Relaxed structures: Al0.125Ga0.875As/In0.3125Al0.6875P on GaAs(001)

Each layer is strained to the substrate's lattice, and an alloy is one quasirandom cell.

A superlattice of the two layers (Al19As24Ga20In9P24), relaxed in r2SCAN:
96
Lattice="7.9917 0 0 0 7.9917 0 0 0 33.5357" pbc="T T T"
Ga 0.026 4.011 0.74
Al 0.023 7.973 0.691
Ga 3.97 7.975 0.746
Ga 3.973 4.012 0.753
As 6.007 0 2.103
As 5.998 3.993 2.126
As 1.996 4.013 2.177
As 1.981 7.974 2.155
Ga 1.996 1.993 3.55
Al 5.996 1.99 3.527
Ga 5.996 5.997 3.528
Ga 1.996 5.999 3.579
As 4.002 1.996 4.945
As 7.985 1.996 4.948
As 4.008 5.995 4.957
As 7.98 5.995 4.96
Ga 3.998 0.002 6.361
Ga 7.989 0.002 6.361
Ga 3.998 3.993 6.36
Ga 7.988 3.993 6.36
As 5.995 0.001 7.77
As 1.996 3.996 7.767
As 5.995 3.994 7.772
As 1.996 7.99 7.765
Ga 1.994 1.996 9.175
Ga 5.997 1.996 9.177
Ga 1.994 5.995 9.177
Ga 5.997 5.995 9.178
As 3.997 1.995 10.574
As 7.989 1.986 10.593
As -0.001 6.005 10.597
As 3.995 5.996 10.578
Ga 3.998 0.002 11.986
Al 7.985 0.002 12.026
Ga 3.999 3.994 11.975
Ga 7.987 3.994 11.983
As 2.018 0.011 13.409
As 5.97 0.004 13.429
As 2.002 3.988 13.372
As 5.987 3.988 13.392
Ga 2.023 2.017 14.817
Al 5.965 2.013 14.832
Ga 2.022 5.978 14.776
Ga 5.966 5.975 14.815
As 0.02 5.992 16.136
As 0.002 1.999 16.169
As 3.97 5.893 16.238
As 3.99 2.104 16.274
In 0.031 4.012 17.783
Al 3.966 4.015 17.798
In 0.036 7.975 17.78
In 3.964 7.978 17.773
P 5.898 4.093 19.157
P 5.995 7.9 19.243
P 2.093 3.996 19.277
P 2.001 0.006 19.365
Al 2.013 2.014 20.636
In 5.979 2.018 20.613
Al 2.013 5.982 20.621
Al 5.979 5.979 20.576
P 4.018 5.993 21.927
P 7.97 5.98 21.904
P 0.092 2.007 22.028
P 3.902 2 22.053
Al 4.002 4.029 23.28
Al 7.986 4.027 23.276
Al 4.001 7.958 23.282
Al 7.986 7.957 23.278
P 1.998 4.108 24.536
P 5.981 0 24.627
P 5.993 3.996 24.605
P 2.008 7.882 24.559
In 2.018 2.013 25.948
Al 2.013 5.98 25.946
Al 5.979 5.979 25.943
Al 5.977 2.013 25.954
P 0.009 5.992 27.196
P 7.892 1.995 27.314
P 3.986 5.895 27.281
P 4.099 2.095 27.399
In 0.004 4.033 28.781
Al 4 4.032 28.766
In 0.006 7.951 28.78
In 3.996 7.955 28.77
P 2.106 4 30.224
P 5.891 4.12 30.177
P 2.005 0 30.326
P 5.994 7.874 30.28
Al 2.021 2.022 31.584
In 5.976 2.026 31.594
Al 2.02 5.973 31.586
Al 5.975 5.969 31.629
P 0.015 5.967 32.901
P 3.984 5.989 32.944
P 0.106 2.019 32.976
P 3.894 2.003 33.018
